Relaxed structures: Ge0.875Sn0.125/Si0.875Sn0.125 on Ge0.9Sn0.1(110)

Each layer is strained to the substrate's lattice, and an alloy is one quasirandom cell.

Bulk Ge0.875Sn0.125, strained in its (110) plane (28 Ge and 4 Sn atoms), relaxed in r2SCAN+rVV10:
32
Lattice="8.1162 0 0 0 11.478 0 0 0 8.1778" pbc="T T T"
Ge 0.001 0.003 1.042
Ge 6.071 4.274 1.041
Ge 4.062 5.694 1.042
Ge 2.049 10.05 1.045
Ge 4.064 0.023 1.057
Ge 2.043 4.249 1.056
Ge 8.112 5.615 1.121
Ge 6.078 10.139 1.123
Ge 4.069 1.455 3.037
Ge 8.102 1.457 3.038
Ge 2.042 2.778 2.982
Ge 6.067 2.873 3.05
Ge 4.086 7.174 3.038
Ge 8.082 7.165 3.025
Ge 2.027 8.53 2.984
Ge 6.084 8.642 3.044
Ge 8.033 5.719 4.997
Ge 6.075 10.155 4.998
Ge 4.124 0.125 5.08
Ge 8.054 0.102 5.094
Sn 2.038 4.257 5.085
Ge 6.063 4.287 5.093
Ge 4.122 5.798 5.099
Sn 2.046 10.051 5.102
Ge 4.087 1.435 7.188
Ge 8.084 1.432 7.187
Ge 2.026 2.797 7.245
Ge 6.085 2.896 7.174
Sn 0.052 7.088 7.18
Ge 4.024 7.1 7.191
Sn 6.013 8.728 7.159
Ge 2.124 8.6 7.251

Bulk Si0.875Sn0.125, strained in its (110) plane (28 Si and 4 Sn atoms), relaxed in r2SCAN+rVV10:
32
Lattice="8.1162 0 0 0 11.478 0 0 0 7.7706" pbc="T T T"
Si 4.07 0.012 1.015
Si 2.041 4.239 1.013
Si 6.071 4.288 0.992
Si 4.061 5.667 0.999
Si 2.059 10.052 1.002
Si 0 11.467 0.993
Si 8.112 5.566 1.096
Si 6.078 10.19 1.099
Si 2.043 2.728 2.808
Si 2.025 8.488 2.812
Si 4.072 1.479 2.876
Si 8.1 1.47 2.877
Si 6.063 2.862 2.89
Si 4.09 7.189 2.878
Si 8.075 7.17 2.863
Si 6.084 8.642 2.883
Si 7.998 5.7 4.717
Si 6.074 10.199 4.719
Si 4.158 0.141 4.818
Si 8.023 0.115 4.838
Sn 2.037 4.28 4.821
Si 6.059 4.297 4.834
Si 4.149 5.799 4.839
Sn 2.052 10.088 4.839
Si 4.093 1.449 6.838
Si 8.08 1.448 6.838
Si 6.085 2.886 6.824
Sn 0.073 7.101 6.833
Si 4 7.088 6.843
Sn 5.981 8.724 6.809
Si 2.026 2.76 6.908
Si 2.16 8.582 6.915

A superlattice of the two layers (56 Ge, 56 Si and 16 Sn atoms), relaxed in r2SCAN:
128
Lattice="8.1162 0 0 0 11.478 0 0 0 31.897" pbc="T T T"
Ge 0.008 0.025 1
Ge 4.067 0.055 1.024
Ge 2.047 4.211 1.032
Ge 6.068 4.247 1.005
Ge 4.06 5.695 1.005
Ge 2.063 10.039 1.017
Ge 8.114 5.595 1.12
Ge 6.079 10.158 1.13
Ge 4.067 1.45 3.036
Ge 8.108 1.45 3.027
Ge 2.046 2.782 2.99
Ge 6.067 2.87 3.04
Ge 4.086 7.163 3.022
Ge 8.085 7.154 3.022
Ge 2.029 8.535 2.977
Ge 6.086 8.644 3.041
Ge 8.033 5.722 5.003
Ge 6.076 10.146 5.003
Ge 4.124 0.118 5.081
Ge 8.053 0.099 5.091
Sn 2.038 4.259 5.093
Ge 6.064 4.282 5.089
Ge 4.125 5.798 5.096
Sn 2.045 10.043 5.104
Ge 4.087 1.43 7.193
Ge 8.084 1.428 7.19
Ge 6.085 2.894 7.176
Sn 0.052 7.085 7.19
Ge 4.027 7.096 7.196
Sn 6.014 8.727 7.169
Ge 2.027 2.797 7.252
Ge 2.125 8.597 7.259
Ge -0.001 0.003 9.231
Ge 4.063 0.023 9.247
Ge 2.043 4.246 9.245
Ge 6.071 4.268 9.228
Ge 4.063 5.692 9.229
Ge 2.048 10.047 9.231
Ge 8.111 5.613 9.308
Ge 6.076 10.137 9.312
Ge 4.069 1.452 11.233
Ge 8.101 1.453 11.234
Ge 2.042 2.778 11.173
Ge 6.066 2.873 11.246
Ge 4.086 7.168 11.232
Ge 8.081 7.161 11.213
Ge 2.027 8.529 11.172
Ge 6.083 8.641 11.234
Ge 8.032 5.723 13.19
Ge 6.073 10.148 13.193
Ge 4.122 0.128 13.284
Ge 8.051 0.105 13.299
Sn 2.037 4.252 13.28
Ge 6.062 4.279 13.298
Ge 4.121 5.8 13.303
Sn 2.044 10.045 13.293
Ge 4.083 1.415 15.414
Ge 8.085 1.415 15.413
Ge 6.083 2.905 15.401
Sn 0.054 7.078 15.386
Ge 4.021 7.082 15.415
Sn 6.011 8.732 15.365
Ge 2.025 2.816 15.46
Ge 2.124 8.617 15.463
Si 2.038 4.279 17.393
Si 6.073 4.314 17.38
Si 4.063 5.665 17.388
Si 2.046 10.066 17.385
Si 6.076 10.174 17.449
Si 8.11 11.445 17.388
Si 4.064 11.459 17.402
Si 8.109 5.585 17.452
Si 4.073 1.484 19.229
Si 8.095 1.477 19.238
Si 2.04 2.728 19.152
Si 6.063 2.863 19.25
Si 4.09 7.197 19.244
Si 8.072 7.182 19.218
Si 2.024 8.485 19.169
Si 6.082 8.639 19.238
Si 7.998 5.699 21.062
Si 6.072 10.206 21.065
Si 4.156 0.147 21.171
Si 8.021 0.119 21.193
Sn 2.037 4.279 21.17
Si 6.058 4.3 21.189
Si 4.148 5.798 21.194
Sn 2.051 10.094 21.19
Si 4.093 1.453 23.19
Si 8.079 1.451 23.19
Si 6.085 2.888 23.176
Sn 0.075 7.103 23.177
Si 3.999 7.09 23.193
Sn 5.981 8.725 23.153
Si 2.026 2.762 23.259
Si 2.162 8.585 23.264
Si 4.07 0.013 25.132
Si 2.04 4.244 25.132
Si 6.071 4.292 25.109
Si 4.061 5.67 25.117
Si 2.059 10.055 25.12
Si 8.115 11.468 25.11
Si 8.112 5.57 25.213
Si 6.078 10.191 25.215
Si 2.043 2.731 26.924
Si 2.026 8.489 26.928
Si 4.072 1.482 26.987
Si 8.1 1.474 26.989
Si 6.063 2.863 27.001
Si 4.091 7.193 26.991
Si 8.076 7.173 26.98
Si 6.085 8.643 26.999
Si 7.999 5.697 28.83
Si 6.074 10.206 28.831
Si 4.158 0.138 28.922
Si 8.023 0.112 28.941
Sn 2.039 4.287 28.935
Si 6.06 4.304 28.938
Si 4.151 5.797 28.944
Sn 2.051 10.094 28.954
Si 4.096 1.469 30.918
Si 8.079 1.467 30.917
Si 6.086 2.873 30.903
Sn 0.075 7.115 30.933
Si 4.004 7.106 30.927
Sn 5.983 8.718 30.909
Si 2.028 2.742 30.998
Si 2.164 8.566 31.01
